Relaxed crystal structures

Li2SO4 (I-42m), relaxed in r2SCAN:
{"group": "I-42m", "cell": {"a": 4.703, "c": 7.232}, "sites": [["S", "2a", 0, 0, 0], ["Li", "4d", 0, 0.5, 0.25], ["O", "8i", 0.1829, 0.1829, 0.117]]}

Li3(SO4)Cl (P4/nmm), relaxed in r2SCAN:
{"group": "P4/nmm", "origin": 1, "cell": {"a": 6.525, "c": 4.701}, "sites": [["S", "2a", 0, 0, 0], ["O", "8i", 0, 0.1827, 0.1884], ["Li", "2c", 0, 0.5, 0.1324], ["Cl", "2c", 0, 0.5, 0.6532], ["Li", "4e", 0.25, 0.25, 0.5]]}

Li3(SO4)Br (P4/nmm), relaxed in r2SCAN:
{"group": "P4/nmm", "origin": 1, "cell": {"a": 6.633, "c": 4.87}, "sites": [["S", "2a", 0, 0, 0], ["O", "8i", 0, 0.1801, 0.1825], ["Li", "2c", 0, 0.5, 0.142], ["Br", "2c", 0, 0.5, 0.6599], ["Li", "4e", 0.25, 0.25, 0.5]]}

Li3(SO4)F (P4/nmm), relaxed in r2SCAN:
{"group": "P4/nmm", "origin": 1, "cell": {"a": 6.324, "c": 4.318}, "sites": [["S", "2a", 0, 0, 0], ["O", "8i", 0, 0.1888, 0.2013], ["Li", "2c", 0, 0.5, 0.0747], ["F", "2c", 0, 0.5, 0.6478], ["Li", "4e", 0.25, 0.25, 0.5]]}

Li3(SO4)I (P63mc), relaxed in r2SCAN:
{"group": "P6_3mc", "cell": {"a": 6.207, "c": 7.763}, "sites": [["Li", "6c", 0.1862, 0.8138, 0], ["S", "2b", "1/3", "2/3", 0.3648], ["I", "2a", 0, 0, 0.2275], ["O", "2b", "1/3", "2/3", 0.1713], ["O", "6c", 0.4635, 0.5365, 0.4276]]}

Li4(SO4)S (P-42m), relaxed in LDA:
{"group": "P-42m", "cell": {"a": 4.181, "c": 6.956}, "sites": [["S", "1a", 0, 0, 0], ["S", "1b", 0.5, 0.5, 0.5], ["O", "4n", 0.2009, 0.2009, 0.1262], ["Li", "4m", 0, 0.5, 0.2943]]}

Li4(SO4)S (C2), relaxed in r2SCAN:
{"group": "C2", "cell": {"a": 8.099, "b": 4.408, "c": 7.896, "beta": 111.65}, "sites": [["Li", "4c", 0.1244, 0, 0.333], ["Li", "4c", 0.1306, 0.3997, 0.9155], ["S", "2a", 0, 0.8943, 0], ["S", "2b", 0, 0.5079, 0.5], ["O", "4c", 0.0427, 0.313, 0.6634], ["O", "4c", 0.155, 0.7012, 0.5228]]}

Li4(SO4)S (I41/amd), relaxed in r2SCAN:
{"group": "I4_1/amd", "origin": 2, "cell": {"a": 6.422, "c": 13.172}, "sites": [["Li", "16f", 0.194, 0, 0], ["S", "4a", 0, 0.75, 0.125], ["S", "4b", 0, 0.25, 0.375], ["O", "16h", 0, 0.0612, 0.311]]}

Li6(SO4)2S (C2), relaxed in r2SCAN:
{"group": "C2", "cell": {"a": 8.39, "b": 4.51, "c": 11.241, "beta": 92.71}, "sites": [["S", "2a", 0, 0.8943, 0], ["S", "4c", 0.8399, 0.5194, 0.3192], ["O", "4c", 0.8225, 0.3407, 0.4282], ["O", "4c", 0.8548, 0.3176, 0.2164], ["O", "4c", 0.9832, 0.7079, 0.3354], ["O", "4c", 0.6985, 0.7097, 0.296], ["Li", "4c", 0.0169, 0.0104, 0.2147], ["Li", "4c", 0.6678, 0.0192, 0.4134], ["Li", "4c", 0.8464, 0.4047, 0.0516]]}

Li3(SO4)Br (P63mc), relaxed in r2SCAN:
{"group": "P6_3mc", "cell": {"a": 6.096, "c": 7.475}, "sites": [["Li", "6c", 0.1806, 0.8194, 0], ["S", "2b", "1/3", "2/3", 0.3631], ["Br", "2a", 0, 0, 0.2208], ["O", "2b", "1/3", "2/3", 0.1636], ["O", "6c", 0.4656, 0.5344, 0.4278]]}

Li2SO4 (Fddd), relaxed in r2SCAN:
{"group": "Fddd", "origin": 2, "cell": {"a": 5.592, "b": 10.851, "c": 9.247}, "sites": [["S", "8a", 0.125, 0.125, 0.125], ["Li", "16g", 0.125, 0.125, 0.4346], ["O", "32h", 0.9735, 0.0484, 0.221]]}

Li2SO4 (I-42d), relaxed in r2SCAN:
{"group": "I-42d", "cell": {"a": 6.949, "c": 6.096}, "sites": [["Li", "8d", 0.3343, 0.25, 0.125], ["S", "4a", 0, 0, 0], ["O", "16e", 0.0123, 0.6748, 0.3887]]}

Li2SO4 (I-42d), relaxed in LDA:
{"group": "I-42d", "cell": {"a": 6.826, "c": 5.996}, "sites": [["Li", "8d", 0.3373, 0.25, 0.125], ["S", "4a", 0, 0, 0], ["O", "16e", 0.0149, 0.6776, 0.3904]]}
